Relaxed structures from a DFT study of an adlayer of atomic Ni on Si-terminated NiSi2(111)

They can include metastable forms and reference structures, such as a clean host or a free molecule. Learned potentials proposed many of the starting structures, and made any amorphous part.

A slab (Ni63Si72), relaxed in rev-vdW-DF2 with the first 54 atoms held:
135
Lattice="11.5344 0 0 -5.7672 9.9891 0 0 0 27.5" pbc="T T F"
Si 0 2.22 6
Si 3.845 2.22 6
Si 7.69 2.22 6
Si -1.922 5.55 6
Si 1.922 5.55 6
Si 5.767 5.55 6
Si -3.845 8.879 6
Si 0 8.879 6
Si 3.845 8.879 6
Ni 1.922 1.11 6.785
Ni 5.767 1.11 6.785
Ni 9.612 1.11 6.785
Ni 0 4.44 6.785
Ni 3.845 4.44 6.785
Ni 7.69 4.44 6.785
Ni -1.922 7.769 6.785
Ni 1.922 7.769 6.785
Ni 5.767 7.769 6.785
Si 0 0 7.57
Si 3.845 0 7.57
Si 7.69 0 7.57
Si -1.922 3.33 7.57
Si 1.922 3.33 7.57
Si 5.767 3.33 7.57
Si -3.845 6.659 7.57
Si 0 6.659 7.57
Si 3.845 6.659 7.57
Si 1.922 1.11 9.139
Si 5.767 1.11 9.139
Si 9.612 1.11 9.139
Si 0 4.44 9.139
Si 3.845 4.44 9.139
Si 7.69 4.44 9.139
Si -1.922 7.769 9.139
Si 1.922 7.769 9.139
Si 5.767 7.769 9.139
Ni 0 0 9.924
Ni 3.845 0 9.924
Ni 7.69 0 9.924
Ni -1.922 3.33 9.924
Ni 1.922 3.33 9.924
Ni 5.767 3.33 9.924
Ni -3.845 6.659 9.924
Ni 0 6.659 9.924
Ni 3.845 6.659 9.924
Si 0 2.22 10.709
Si 3.845 2.22 10.709
Si 7.69 2.22 10.709
Si -1.922 5.55 10.709
Si 1.922 5.55 10.709
Si 5.767 5.55 10.709
Si -3.845 8.879 10.709
Si 0 8.879 10.709
Si 3.845 8.879 10.709
Si -1.908 3.322 12.275
Si 1.928 3.321 12.274
Si 5.777 3.329 12.286
Si -3.843 6.659 12.288
Si 0.01 6.659 12.28
Si 3.863 6.659 12.288
Si -5.755 9.974 12.293
Si -1.923 9.978 12.28
Si 1.946 9.978 12.279
Ni 0.01 2.216 13.049
Ni 3.842 2.211 13.031
Ni 7.712 2.211 13.032
Ni -1.913 5.542 13.039
Ni 1.933 5.54 13.04
Ni 0.013 8.883 13.035
Ni 5.777 5.551 13.069
Ni -3.835 8.867 13.072
Ni 3.86 8.868 13.071
Si 1.922 1.085 13.942
Si 5.779 1.119 13.895
Si 9.634 1.086 13.943
Si 0.011 4.429 13.947
Si 3.87 4.426 13.941
Si 7.687 4.426 13.94
Si -1.909 7.776 13.944
Si 1.936 7.775 13.945
Si 5.779 7.778 14.01
Si -1.93 5.557 15.334
Si 1.957 5.556 15.336
Si 0.017 8.92 15.347
Si 0.013 2.186 15.39
Si 3.837 2.164 15.353
Si 7.724 2.164 15.354
Si 5.781 5.588 15.435
Si -3.812 8.869 15.466
Si 3.84 8.868 15.466
Ni 5.783 1.168 16.147
Ni 1.902 1.112 16.201
Ni 9.665 1.113 16.202
Ni 0.016 4.394 16.211
Ni 3.89 4.376 16.196
Ni 7.679 4.376 16.194
Ni -1.854 7.763 16.202
Ni 1.89 7.759 16.204
Ni 5.786 7.803 16.285
Ni -1.927 5.558 17.516
Ni 1.957 5.554 17.52
Ni 0.018 9.036 17.537
Ni 3.861 2.083 17.574
Ni 7.703 2.082 17.578
Si 1.947 3.299 17.64
Si 9.617 3.3 17.631
Ni 0.015 2.182 17.662
Si 5.783 3.298 17.712
Ni 5.78 5.556 17.687
Ni -3.783 8.871 17.721
Ni 3.813 8.869 17.72
Si 0.016 6.709 17.772
Si 5.783 9.921 18.203
Si -3.77 6.662 18.285
Si 3.8 6.661 18.288
Si 3.893 0 18.561
Si 7.671 0.001 18.577
Ni 3.792 4.288 18.703
Ni 7.771 4.294 18.699
Ni 1.926 1.138 18.793
Ni 9.64 1.133 18.791
Ni 0.01 4.523 18.792
Ni -1.799 7.757 18.795
Ni 1.831 7.756 18.797
Ni 5.779 1.315 18.907
Ni 5.784 7.691 18.934
Ni -1.756 3.291 19.808
Ni 1.769 3.296 19.816
Ni 5.784 3.763 19.911
Ni -2.176 5.67 19.944
Ni 0.019 9.062 19.868
Ni 2.218 5.675 19.951
Ni 0.016 6.65 20.044
Ni 4.601 5.908 20.243
Ni 6.972 5.911 20.243

A slab (Ni63Si72), relaxed in rev-vdW-DF2 with the first 54 atoms held:
135
Lattice="11.5344 0 0 -5.7672 9.9891 0 0 0 27.5" pbc="T T F"
Si 0 2.22 6
Si 3.845 2.22 6
Si 7.69 2.22 6
Si -1.922 5.55 6
Si 1.922 5.55 6
Si 5.767 5.55 6
Si -3.845 8.879 6
Si 0 8.879 6
Si 3.845 8.879 6
Ni 1.922 1.11 6.785
Ni 5.767 1.11 6.785
Ni 9.612 1.11 6.785
Ni 0 4.44 6.785
Ni 3.845 4.44 6.785
Ni 7.69 4.44 6.785
Ni -1.922 7.769 6.785
Ni 1.922 7.769 6.785
Ni 5.767 7.769 6.785
Si 0 0 7.57
Si 3.845 0 7.57
Si 7.69 0 7.57
Si -1.922 3.33 7.57
Si 1.922 3.33 7.57
Si 5.767 3.33 7.57
Si -3.845 6.659 7.57
Si 0 6.659 7.57
Si 3.845 6.659 7.57
Si 1.922 1.11 9.139
Si 5.767 1.11 9.139
Si 9.612 1.11 9.139
Si 0 4.44 9.139
Si 3.845 4.44 9.139
Si 7.69 4.44 9.139
Si -1.922 7.769 9.139
Si 1.922 7.769 9.139
Si 5.767 7.769 9.139
Ni 0 0 9.924
Ni 3.845 0 9.924
Ni 7.69 0 9.924
Ni -1.922 3.33 9.924
Ni 1.922 3.33 9.924
Ni 5.767 3.33 9.924
Ni -3.845 6.659 9.924
Ni 0 6.659 9.924
Ni 3.845 6.659 9.924
Si 0 2.22 10.709
Si 3.845 2.22 10.709
Si 7.69 2.22 10.709
Si -1.922 5.55 10.709
Si 1.922 5.55 10.709
Si 5.767 5.55 10.709
Si -3.845 8.879 10.709
Si 0 8.879 10.709
Si 3.845 8.879 10.709
Si 7.699 0.001 12.283
Si 1.935 3.319 12.273
Si 5.777 3.323 12.289
Si 9.61 3.325 12.287
Si -3.834 6.651 12.287
Si 0.004 6.658 12.274
Si 3.867 6.652 12.281
Si -5.754 9.978 12.279
Si -1.912 9.988 12.289
Ni 0.011 2.208 13.035
Ni 1.934 5.542 13.023
Ni 0.011 8.875 13.045
Ni 3.86 8.875 13.042
Ni 3.849 2.221 13.062
Ni 7.691 2.213 13.063
Ni -1.911 5.547 13.054
Ni 5.785 5.539 13.062
Ni -3.834 8.872 13.057
Si 9.603 1.106 13.94
Si 0.001 4.437 13.92
Si 1.94 7.767 13.911
Si 1.942 1.101 13.967
Si 5.771 1.108 13.958
Si 3.864 4.441 13.952
Si 7.716 4.427 13.973
Si -1.904 7.757 13.959
Si 5.772 7.754 13.955
Si -0.01 2.21 15.324
Si 1.925 5.552 15.311
Si 3.877 2.245 15.421
Si 7.67 2.21 15.442
Si -1.91 5.547 15.419
Si 5.817 5.515 15.417
Si -3.833 8.84 15.386
Si 0.039 8.871 15.376
Si 3.844 8.888 15.379
Ni 1.964 1.099 16.233
Ni 5.742 1.085 16.218
Ni 9.606 1.099 16.198
Ni 0.022 4.429 16.177
Ni 7.749 4.418 16.238
Ni 3.846 4.465 16.216
Ni -1.88 7.764 16.222
Ni 1.959 7.755 16.165
Ni 5.747 7.752 16.214
Ni -0.023 2.216 17.503
Ni 1.922 5.574 17.498
Ni 5.833 5.475 17.647
Ni -3.812 8.848 17.597
Ni 0.058 8.869 17.592
Ni 3.819 8.878 17.616
Si 3.866 0.01 17.707
Ni 7.645 2.218 17.69
Ni 3.865 2.271 17.683
Ni -1.887 5.533 17.671
Si 3.911 6.632 17.741
Si 1.931 3.323 17.774
Si -5.747 9.961 17.758
Si 0.046 6.689 18.106
Si 7.666 0.025 18.229
Si 9.603 3.254 18.178
Si -3.831 6.657 18.158
Si 5.756 3.325 18.409
Ni 0.084 4.405 18.719
Ni 9.633 1.038 18.789
Ni 1.826 1.107 18.835
Ni 5.683 1.058 18.824
Ni 3.799 4.531 18.846
Ni -1.875 7.826 18.817
Ni 1.965 7.781 18.772
Ni 5.797 7.761 18.774
Ni 7.728 4.426 18.878
Ni 3.708 0.041 19.863
Ni -0.229 2.307 19.92
Ni 1.781 5.686 19.911
Ni 3.874 6.873 19.908
Ni 5.674 9.877 19.933
Ni 1.988 3.273 19.964
Ni -1.775 4.162 20.227
Ni -2.992 6.248 20.217
Ni -0.58 6.234 20.194
